Relaxed structures: R-3m BaSiF6(11-20) on P63/mmc CaIn2P2(0001)

3 cells of BaSiF6(11-20) on 6 of CaIn2P2(0001), with [0001] along [1-100]; the film is strained by +0.7% and −2.0% in the plane and +0.8% along its normal. The learned potential PET-MAD placed the film on the substrate, for up to three pairs of terminations. DFT then relaxed up to 6 Å on each side of the interface, with the rest of the substrate held and the rest of the film rigid, and the same atoms of each slab alone.

The strained slab of R-3m BaSiF6(11-20) alone (18 Ba, 108 F and 18 Si atoms), relaxed in r2SCAN+rVV10:
144
Lattice="0 6.9899 0 -12.1068 0 0 0 0 33.6" pbc="T T F"
F -7.092 0.813 6.623
F -9.923 1.028 6.618
F -11.14 3.143 6.628
F -1.836 3.358 6.626
F -3.071 5.469 6.63
F -5.887 5.685 6.618
Si -10.524 2.084 7.749
Si -6.487 6.744 7.749
F -5.063 0.709 7.768
F -11.95 1.132 7.78
F -9.097 3.037 7.769
F -3.88 3.465 7.784
Si -2.452 4.415 7.751
F -1.025 5.367 7.775
F -7.914 5.792 7.775
Ba -2.454 0.92 7.889
Ba -6.489 3.25 7.891
Ba -10.523 5.58 7.888
F -7.115 0.762 8.99
F -9.893 1.077 8.988
F -11.158 3.093 8.985
F -1.812 3.404 8.98
F -3.085 5.424 8.987
F -5.851 5.736 8.986
F -1.111 0.756 10.232
F -3.802 1.087 10.231
F -5.147 3.085 10.236
F -7.835 3.413 10.234
F -9.18 5.416 10.229
F -11.874 5.745 10.227
F -11.179 0.754 11.407
Ba -8.507 0.92 11.381
F -5.834 1.093 11.42
Si -4.469 2.087 11.424
F -3.108 3.085 11.407
Ba -0.437 3.252 11.38
F -9.874 3.413 11.407
Si -8.512 4.414 11.423
F -7.145 5.409 11.415
Ba -4.472 5.582 11.382
F -1.8 5.75 11.416
Si -0.436 6.746 11.422
F -1.105 0.757 12.602
F -3.795 1.089 12.602
F -5.141 3.087 12.602
F -7.831 3.419 12.602
F -9.177 5.417 12.602
F -11.866 5.749 12.602
F -7.163 0.755 13.811
F -9.855 1.087 13.81
F -11.198 3.085 13.811
F -1.784 3.417 13.81
F -3.127 5.415 13.811
F -5.819 5.746 13.81
F -5.133 0.769 15
Ba -2.452 0.921 15.002
F -11.881 1.075 15.007
Si -10.524 2.087 15.003
F -9.169 3.099 15
Ba -6.488 3.251 15.002
F -3.81 3.405 15.007
Si -2.453 4.417 15.003
F -1.097 5.429 15
Ba -10.523 5.581 15.002
F -7.845 5.735 15.007
Si -6.489 6.747 15.003
F -7.159 0.757 16.195
F -9.848 1.089 16.194
F -11.194 3.087 16.195
F -1.777 3.419 16.194
F -3.123 5.417 16.195
F -5.813 5.749 16.194
F -1.109 0.755 17.404
F -3.801 1.087 17.402
F -5.145 3.085 17.404
F -7.837 3.417 17.402
F -9.18 5.415 17.404
F -11.873 5.746 17.402
F -11.187 0.769 18.592
Ba -8.505 0.921 18.594
F -5.827 1.075 18.6
Si -4.471 2.087 18.595
F -3.115 3.099 18.592
Ba -0.434 3.251 18.594
F -9.863 3.405 18.6
Si -8.507 4.417 18.595
F -7.151 5.429 18.592
Ba -4.47 5.581 18.594
F -1.792 5.735 18.6
Si -0.435 6.747 18.595
F -1.105 0.757 19.787
F -3.795 1.089 19.787
F -5.141 3.087 19.787
F -7.831 3.419 19.787
F -9.177 5.417 19.787
F -11.866 5.749 19.787
F -7.163 0.755 20.996
F -9.855 1.087 20.995
F -11.198 3.085 20.996
F -1.784 3.417 20.995
F -3.127 5.415 20.996
F -5.819 5.746 20.995
F -5.12 0.752 22.184
Ba -2.452 0.921 22.231
F -11.89 1.095 22.199
Si -10.522 2.087 22.177
F -9.156 3.082 22.184
Ba -6.487 3.251 22.231
F -3.819 3.425 22.199
Si -2.451 4.418 22.177
F -1.085 5.412 22.184
Ba -10.523 5.581 22.231
F -7.855 5.755 22.199
Si -6.486 6.747 22.177
F -7.154 0.759 23.375
F -9.844 1.089 23.371
F -11.19 3.089 23.375
F -1.773 3.419 23.371
F -3.118 5.419 23.375
F -5.809 5.749 23.371
F -3.847 1.072 24.646
F -7.882 3.402 24.646
F -11.918 5.732 24.646
F -1.082 0.755 24.655
F -5.118 3.085 24.655
F -9.153 5.415 24.655
Ba -8.506 0.912 25.729
Ba -0.435 3.242 25.729
Ba -4.471 5.572 25.729
F -11.119 0.706 25.849
F -3.048 3.036 25.849
F -7.084 5.365 25.849
F -5.898 1.123 25.875
Si -4.472 2.079 25.889
F -9.934 3.453 25.875
Si -8.508 4.409 25.889
F -1.863 5.783 25.875
Si -0.437 6.739 25.889
F -1.042 0.807 27.021
F -3.848 1.026 27.012
F -5.078 3.137 27.021
F -7.884 3.356 27.012
F -9.113 5.467 27.021
F -11.92 5.686 27.012
